Relaxed point defects in MnAl (P4/mmm)

Each is one defect in a periodic cell, named by the atoms that it adds and removes. Nearby atoms may have rearranged, and its site needn't be the most stable one. Unless it was free, the lattice is the bulk crystal's, which may come from another functional.

One Mn vacancy (Al32Mn31, net moment 3.1 μB), relaxed in r2SCAN:
63
Lattice="-5.5725 -5.5725 -7.1554 5.5725 -5.5725 -7.1554 0 -22.2899 -14.3108" pbc="T T T"
Mn 0 -30.668 -25.072
Mn 0 -25.076 -21.466
Al -4.184 -26.474 -19.721
Al -1.388 -26.46 -19.669
Al 1.388 -26.46 -19.669
Al 4.184 -26.474 -19.721
Al -4.17 -23.678 -19.669
Al -1.393 -23.683 -19.674
Al 1.393 -23.683 -19.674
Al 4.17 -23.678 -19.669
Al -1.393 -20.896 -19.674
Al 1.393 -20.896 -19.674
Mn -2.767 -22.29 -17.86
Mn 0 -22.29 -17.885
Mn 2.767 -22.29 -17.86
Mn 0 -19.523 -17.86
Al -4.185 -20.888 -16.108
Al -1.388 -20.902 -16.056
Al 1.388 -20.902 -16.056
Al 4.185 -20.888 -16.108
Al -1.402 -18.105 -16.108
Al 1.402 -18.105 -16.108
Mn -2.784 -19.506 -14.311
Mn 0 -19.456 -14.311
Mn 2.784 -19.506 -14.311
Mn -2.786 -16.717 -14.311
Mn 0 -16.717 -14.311
Mn 2.786 -16.717 -14.311
Mn 0 -13.979 -14.311
Al -1.388 -12.533 -12.566
Al 1.388 -12.533 -12.566
Al -1.402 -15.33 -12.514
Al 1.402 -15.33 -12.514
Al -4.185 -12.547 -12.514
Al 4.185 -12.547 -12.514
Mn 0 -13.912 -10.761
Mn -2.767 -11.145 -10.761
Mn 2.767 -11.145 -10.761
Mn 0 -16.717 -10.733
Mn -2.786 -13.931 -10.733
Mn 2.786 -13.931 -10.733
Mn 0 -11.145 -10.737
Al -4.17 -9.757 -8.952
Al 4.17 -9.757 -8.952
Al -1.388 -6.974 -8.952
Al 1.388 -6.974 -8.952
Al -1.393 -12.538 -8.948
Al 1.393 -12.538 -8.948
Al -1.393 -9.751 -8.948
Al 1.393 -9.751 -8.948
Al -4.184 -6.961 -8.901
Al 4.184 -6.961 -8.901
Mn 0 -11.145 -7.155
Mn -2.789 -8.356 -7.155
Mn 0 -8.358 -7.155
Mn 2.789 -8.356 -7.155
Mn -2.739 -5.572 -7.155
Mn 0 -5.572 -7.155
Mn 2.739 -5.572 -7.155
Mn 0 -5.572 -3.578
Mn -2.786 -2.786 -3.578
Mn 2.786 -2.786 -3.578
Mn 0 -2.767 -3.55

One Al vacancy (Al31Mn32), relaxed in r2SCAN:
63
Lattice="-5.5725 -5.5725 -7.1554 5.5725 -5.5725 -7.1554 0 -22.2899 -14.3108" pbc="T T T"
Mn -0.008 -30.64 -25.064
Mn -0.005 -27.863 -25.037
Al 1.393 -29.256 -23.266
Al -1.394 -26.469 -23.244
Mn -0.001 -25.071 -21.473
Mn -2.779 -25.069 -21.446
Al -1.382 -23.672 -19.678
Al 1.393 -23.68 -19.677
Al -1.39 -20.897 -19.677
Mn -2.778 -25.068 -17.908
Mn -2.781 -22.291 -17.882
Mn 0.003 -22.287 -17.879
Mn 2.783 -22.287 -17.879
Mn -2.781 -19.503 -17.882
Mn 0.003 -19.507 -17.879
Mn 2.783 -19.507 -17.879
Mn -0.001 -16.723 -17.882
Al -4.179 -20.897 -16.1
Al -1.392 -20.897 -16.089
Al 1.393 -20.897 -16.072
Al -1.393 -18.111 -16.099
Al 1.393 -18.112 -16.089
Mn -2.785 -19.499 -14.318
Mn -0.007 -19.496 -14.291
Mn -2.79 -16.714 -14.32
Mn -0.005 -16.718 -14.318
Mn 2.791 -16.718 -14.318
Mn -0.005 -13.93 -14.318
Mn -0.007 -11.152 -14.291
Al -1.404 -18.1 -12.522
Al 1.393 -18.084 -12.522
Al -4.179 -15.324 -12.522
Al -1.396 -15.324 -12.522
Al 1.393 -15.324 -12.522
Al 1.393 -12.565 -12.522
Al -4.179 -12.541 -12.522
Al -1.404 -12.549 -12.522
Mn -0.008 -11.153 -10.753
Mn 2.794 -11.153 -10.753
Mn -0.005 -13.93 -10.726
Mn -2.785 -11.15 -10.726
Mn -2.785 -8.354 -10.726
Al 1.393 -12.537 -8.955
Al -1.392 -9.752 -8.955
Al 1.393 -9.752 -8.972
Al 4.179 -9.752 -8.955
Al -1.393 -12.538 -8.944
Al -4.179 -9.752 -8.944
Al -4.179 -6.964 -8.933
Al -1.393 -6.965 -8.944
Mn 0.003 -11.141 -7.165
Mn -2.781 -8.358 -7.162
Mn 0.003 -8.362 -7.165
Mn 2.783 -8.362 -7.165
Mn -0.001 -5.577 -7.162
Mn 2.787 -5.577 -7.162
Mn -2.779 -5.58 -7.135
Al -1.382 -6.976 -5.367
Al -1.367 -4.179 -5.367
Al 1.393 -4.179 -5.366
Al 4.153 -4.179 -5.367
Mn -0.001 -2.781 -3.571
Al -1.393 -1.393 -1.788
